Relaxed structures: Sb2Te3 on ZrSeS

In the stack, the two sheets are strained by up to about 3% to share a cell.

The stack (S4Sb6Se4Te9Zr4), relaxed in r2SCAN+rVV10:
27
Lattice="7.4275 0 0 -3.7137 6.4324 0 0 0 27.8595" pbc="T T F"
Se 1.858 1.072 6.992
Se 5.57 1.072 6.992
Se 0 4.289 6.993
Se 3.714 4.288 6.991
Zr 0 0 8.618
Zr 3.714 0 8.616
Zr -1.857 3.216 8.616
Zr 1.857 3.216 8.617
S 0.004 2.143 10.011
S 3.714 2.145 10.024
S -1.859 5.358 10.02
S 1.855 5.363 10.016
Te 2.787 0.173 13.481
Te -0.933 2.314 13.485
Te 2.79 4.455 13.482
Sb 0.31 0.169 15.18
Sb 4.023 2.314 15.178
Sb 0.309 4.459 15.18
Te 5.262 0.169 17.17
Te 1.547 2.314 17.17
Te -2.165 4.459 17.17
Sb 2.786 0.17 19.159
Sb -0.928 2.314 19.159
Sb 2.786 4.459 19.159
Te 0.31 0.17 20.853
Te 4.024 2.314 20.853
Te 0.31 4.458 20.853
